Relaxed point defects in YHf2AlO7 (Cmcm)

Each is one defect in a periodic cell, named by the atoms that it adds and removes. Nearby atoms may have rearranged, and its site needn't be the most stable one. Unless it was free, the lattice is the bulk crystal's, which may come from another functional.

Cl in place of one O atom (Al8ClHf16O55Y8, charge -1), loosely relaxed in r2SCAN:
88
Lattice="-7.1554 0 6.9349 -7.1554 0 -6.9349 0 -9.9017 6.9349" pbc="T T T"
O -7.162 -1.426 -5.2
Al -10.705 -0.016 -3.464
Y -7.131 0.001 -3.459
O -5.016 -1.286 -3.259
O -9.271 -1.281 -3.236
O -7.082 -4.234 -1.735
Hf -8.782 -2.774 -1.73
Hf -5.541 -2.69 -1.728
O -7.164 -1.48 -1.724
O -8.529 -6.264 -0.251
O -5.713 -6.249 -0.247
O -12.2 -1.266 -0.237
O -9.299 -1.271 -0.24
O -4.983 -1.305 -0.229
O -2.114 -1.294 -0.193
Al -7.137 -4.952 -0.01
Y -3.561 -4.923 0.049
Al -3.527 -0.059 0.041
Al -10.729 -0.021 -0.028
Y -7.286 -0.025 -0.007
O -5.687 -3.693 0.245
O -8.548 -3.662 0.259
Hf -5.47 -7.235 1.599
O -10.765 -3.46 1.641
O -7.104 -8.421 1.729
Hf -8.759 -7.193 1.714
O -3.523 -6.462 1.728
O -10.704 -6.41 1.714
O -7.173 -5.672 1.729
Hf -12.375 -2.259 1.694
Hf -5.225 -2.25 1.73
Hf -9.159 -2.221 1.705
O -7.2 -1.412 1.709
O -10.745 -0.734 1.717
O -3.603 -3.472 1.847
Hf -1.957 -2.257 1.773
O -3.551 -0.765 1.752
O -9.245 -8.621 3.244
O -12.839 -3.686 3.211
O -1.335 -3.668 3.201
O -8.804 -3.635 3.222
O -6.036 -3.498 3.156
O -4.987 -8.616 3.295
Y -10.79 -4.931 3.437
Al -7.428 -4.743 3.366
Al -14.241 -4.956 3.464
Y -3.234 -4.964 3.545
Al -10.721 -0.001 3.462
Y -7.129 -0.017 3.457
O -1.311 -6.277 3.728
O -12.824 -6.227 3.685
O -8.635 -6.185 3.669
O -9.291 -1.255 3.683
O -5.028 -1.251 3.685
Cl -5.697 -6.043 3.873
Hf -5.575 -2.735 5.146
O -3.5 -9.265 5.237
O -10.705 -9.151 5.192
O -7.117 -8.461 5.221
Hf -12.314 -7.664 5.16
Hf -1.894 -7.678 5.215
Hf -9.093 -7.626 5.187
O -3.554 -6.56 5.204
O -10.718 -6.418 5.222
O -7.3 -4.17 5.183
O -10.75 -3.512 5.217
O -3.618 -3.345 5.159
Hf -8.822 -2.661 5.227
O -7.18 -1.461 5.199
Hf -5.097 -7.878 5.401
O -5.673 -6.289 6.722
O -8.545 -6.246 6.685
Y -3.542 -4.952 6.841
Al -7.173 -4.952 6.926
Y -7.144 -0.021 6.929
O -12.137 -8.635 7.138
O -9.271 -8.638 7.149
O -5.789 -3.672 7.129
O -2.097 -8.651 7.178
O -8.657 -3.701 7.203
O -4.935 -8.698 7.255
O -7.112 -8.437 8.651
Hf -8.737 -7.21 8.663
Hf -5.5 -7.183 8.673
O -7.13 -5.693 8.661
O -9.276 -8.622 10.176
O -4.975 -8.617 10.176
O -7.095 -8.497 12.132

Cl in place of one O atom (Al8ClHf16O55Y8, atomic moments summing to 0.7 μB), loosely relaxed in r2SCAN:
88
Lattice="-7.1554 0 6.9349 -7.1554 0 -6.9349 0 -9.9017 6.9349" pbc="T T T"
O -7.166 -1.438 -5.181
Al -10.716 -0.012 -3.465
O -4.995 -1.292 -3.259
O -9.311 -1.298 -3.21
O -7.137 -4.204 -1.738
Hf -8.779 -2.689 -1.71
Hf -5.525 -2.693 -1.734
O -7.155 -1.5 -1.742
O -12.186 -1.289 -0.255
O -9.326 -1.275 -0.274
O -5.732 -6.257 -0.25
O -8.579 -6.239 -0.243
O -4.972 -1.315 -0.243
O -2.109 -1.291 -0.192
Al -7.159 -4.952 -0.012
Y -3.571 -4.918 0.02
Al -3.533 -0.058 0.035
Al -10.736 -0.024 -0.038
Y -0.024 -0.023 0.006
O -8.576 -3.656 0.227
O -5.689 -3.702 0.224
Hf -5.477 -7.271 1.584
O -10.769 -3.467 1.642
O -7.123 -8.407 1.731
Hf -8.772 -7.195 1.724
O -10.726 -6.377 1.726
O -3.54 -6.392 1.729
O -7.172 -5.679 1.725
Hf -12.373 -2.252 1.704
Hf -5.233 -2.254 1.719
Hf -9.153 -2.213 1.689
O -7.195 -1.419 1.683
O -10.745 -0.74 1.708
Hf -1.967 -2.249 1.777
O -3.557 -0.776 1.751
O -3.609 -3.493 1.851
O -9.279 -8.619 3.221
O -12.849 -3.688 3.219
O -1.377 -3.682 3.236
O -8.806 -3.626 3.216
O -6.047 -3.482 3.162
O -4.969 -8.591 3.251
Al -7.434 -4.74 3.362
Y -7.159 -0.02 3.446
Y -7.073 -9.861 3.517
Al -14.249 -4.956 3.463
Y -3.191 -5.004 3.483
Y -10.772 -4.93 3.451
Al -10.717 -0.001 3.458
O -1.357 -6.253 3.716
O -12.848 -6.231 3.687
O -8.659 -6.17 3.651
O -5.013 -1.267 3.7
O -9.278 -1.248 3.678
Cl -5.684 -6.015 3.872
O -3.592 -3.559 5.146
Hf -5.576 -2.703 5.134
O -3.486 -9.264 5.23
O -10.733 -9.152 5.188
O -7.158 -8.319 5.201
Hf -12.33 -7.663 5.157
Hf -1.92 -7.695 5.222
Hf -9.109 -7.642 5.176
O -3.543 -6.538 5.21
O -10.74 -6.411 5.216
O -7.297 -4.149 5.184
O -10.745 -3.515 5.211
Hf -8.827 -2.653 5.222
O -7.176 -1.465 5.203
Hf -5.128 -7.898 5.39
O -8.575 -6.237 6.691
O -5.669 -6.283 6.752
Y -7.172 -9.894 6.873
Al -7.194 -4.953 6.927
Y -3.666 -4.985 6.898
O -12.148 -8.648 7.142
O -5.765 -3.695 7.104
O -2.096 -8.654 7.18
O -9.303 -8.634 7.158
O -8.662 -3.697 7.21
O -4.918 -8.684 7.281
O -7.127 -8.436 8.647
Hf -8.748 -7.253 8.618
Hf -5.515 -7.209 8.693
O -7.154 -5.706 8.664
O -9.282 -8.62 10.158
O -4.996 -8.628 10.171
O -7.117 -8.499 12.133

Cl in place of one O atom (Al16ClHf32O111Y16, charge +1), relaxed in r2SCAN:
176
Lattice="0 0 13.8699 -7.1554 9.9017 6.9349 -7.1554 -9.9017 6.9349" pbc="T T T"
O -2.11 1.282 3.238
Al -3.574 0.001 3.463
O -2.154 -1.279 3.705
O -3.584 -3.52 5.197
O -3.57 0.764 5.198
Hf -5.185 2.255 5.204
Hf -1.952 2.28 5.188
O -3.575 3.483 5.208
O -5.738 -6.25 6.691
O -5.03 -1.271 6.69
O -2.155 -1.281 6.706
O -5.715 3.679 6.699
Y -3.573 -4.924 6.95
Y -7.126 0.002 6.935
Al -3.596 0.002 6.935
Y -0.156 -0.035 6.945
Al -7.158 4.953 6.937
Y -3.598 4.962 6.942
O -5.695 -3.691 7.153
O -5.013 1.279 7.17
O -2.145 1.273 7.164
O -5.73 6.233 7.18
Hf -5.488 -7.273 8.525
O -7.193 -1.401 8.649
O -7.139 -8.411 8.658
Hf -8.783 -7.197 8.66
O -7.19 -5.68 8.663
Hf -5.24 -2.261 8.663
Hf -1.996 -2.259 8.681
O -3.585 -0.762 8.666
O -7.151 1.484 8.675
Hf -8.773 2.702 8.665
Hf -5.535 2.699 8.671
O -3.573 3.524 8.668
O -7.159 4.199 8.67
O -7.173 8.484 8.674
O -3.618 -3.499 8.765
O -6.04 -3.492 10.091
O -8.809 -3.624 10.171
O -9.315 1.295 10.157
O -5.012 1.279 10.164
O -2.131 1.263 10.16
O -8.612 6.223 10.165
O -5.738 6.238 10.175
Al -7.44 -4.736 10.309
Al -10.739 0.003 10.409
Y -7.174 0 10.399
Al -3.583 -0.002 10.401
Y -0.013 -0.001 10.4
Y -10.718 4.954 10.4
Al -7.161 4.953 10.403
Y -3.591 4.953 10.404
O -8.649 -6.181 10.61
O -5.011 -1.271 10.641
O -2.157 -1.294 10.643
O -9.296 -1.233 10.649
O -8.596 3.681 10.64
O -5.719 3.683 10.635
Cl -5.7 -6.024 10.808
O -7.276 -4.144 12.123
O -3.587 -3.557 12.084
Hf -5.573 -2.7 12.079
O -7.173 -1.464 12.143
O -10.734 0.759 12.137
O -3.574 0.76 12.133
O -7.161 1.431 12.133
Hf -12.353 2.25 12.097
Hf -9.113 2.262 12.123
Hf -5.203 2.257 12.123
Hf -1.961 2.258 12.13
O -10.742 3.48 12.149
O -3.581 3.471 12.126
O -7.184 5.711 12.139
Hf -8.788 7.201 12.122
Hf -5.549 7.212 12.144
O -7.173 8.427 12.137
O -7.122 -8.477 12.176
O -10.767 -3.509 12.155
Hf -8.833 -2.646 12.171
O -8.576 -6.234 13.624
O -12.184 -1.268 13.636
O -5.022 -1.294 13.619
O -2.149 -1.273 13.634
O -8.586 3.66 13.627
O -5.715 3.676 13.628
O -5.684 -6.287 13.689
O -9.31 -1.271 13.65
Y -3.625 -4.967 13.854
Al -7.19 -4.942 13.867
Al -10.728 -0.02 13.863
Y -7.127 -0.01 13.862
Al -3.591 -0.003 13.863
Y -0.056 -0.01 13.866
Al -7.171 4.943 13.869
Y -3.593 4.948 13.858
O -8.625 -3.677 14.134
O -5.731 -3.705 14.055
O -12.159 1.258 14.086
O -9.296 1.263 14.102
O -5.02 1.268 14.095
O -2.139 1.27 14.108
O -8.654 6.206 14.117
O -5.767 6.232 14.103
O -7.151 -8.428 15.588
Hf -8.775 -7.205 15.606
Hf -5.541 -7.196 15.645
O -7.165 -5.702 15.603
O -10.752 -3.466 15.618
O -3.591 -3.486 15.585
Hf -12.371 -2.254 15.609
Hf -9.123 -2.259 15.624
Hf -5.207 -2.271 15.583
Hf -1.969 -2.26 15.615
O -7.159 -1.444 15.594
O -3.587 -0.763 15.597
O -10.749 -0.75 15.606
O -7.139 1.451 15.602
Hf -8.758 2.642 15.565
Hf -5.524 2.684 15.591
O -10.705 3.506 15.604
O -3.585 3.525 15.595
O -7.156 4.175 15.602
O -7.198 8.461 15.611
O -8.609 -3.683 17.11
O -5.727 -3.681 17.091
O -12.158 1.309 17.148
O -9.291 1.275 17.113
O -4.999 1.278 17.094
O -8.543 6.221 17.091
O -5.709 6.225 17.101
Al -7.168 -4.946 17.334
Y -14.278 0.019 17.344
Al -10.729 -0.003 17.336
Y -7.127 -0.022 17.335
Y -10.354 4.909 17.35
Al -7.1 4.944 17.339
Y -3.653 4.974 17.329
O -8.591 -6.234 17.57
O -5.722 -6.227 17.57
O -12.189 -1.26 17.574
O -9.296 -1.283 17.568
O -5.024 -1.279 17.56
O -8.528 3.657 17.598
O -5.697 3.675 17.567
O -7.155 -8.473 19.074
O -7.16 -4.197 19.069
O -10.747 -3.518 19.071
Hf -8.783 -2.703 19.071
Hf -5.541 -2.697 19.057
O -7.165 -1.485 19.071
O -10.69 0.669 19.105
O -7.122 1.412 19.062
Hf -9.069 2.213 19.098
O -10.706 3.376 19.097
O -7.154 5.717 19.073
Hf -8.786 7.227 19.105
Hf -5.545 7.22 19.081
O -7.17 8.436 19.073
Hf -12.268 2.053 19.292
O -8.603 -6.227 20.559
O -12.174 -1.286 20.576
O -9.301 -1.293 20.568
O -8.583 3.671 20.564
Al -7.17 -4.944 20.8
Al -10.698 -0.056 20.833
O -8.591 -3.669 21.048
O -9.261 1.256 21.04
O -8.601 6.232 21.039
O -12.092 1.225 21.134
O -10.773 -3.459 22.482
Hf -12.382 -2.25 22.522
Hf -9.153 -2.22 22.517
O -10.733 3.522 22.543
O -10.735 -0.766 22.552
O -12.182 1.272 24.054
O -12.19 -1.272 24.502
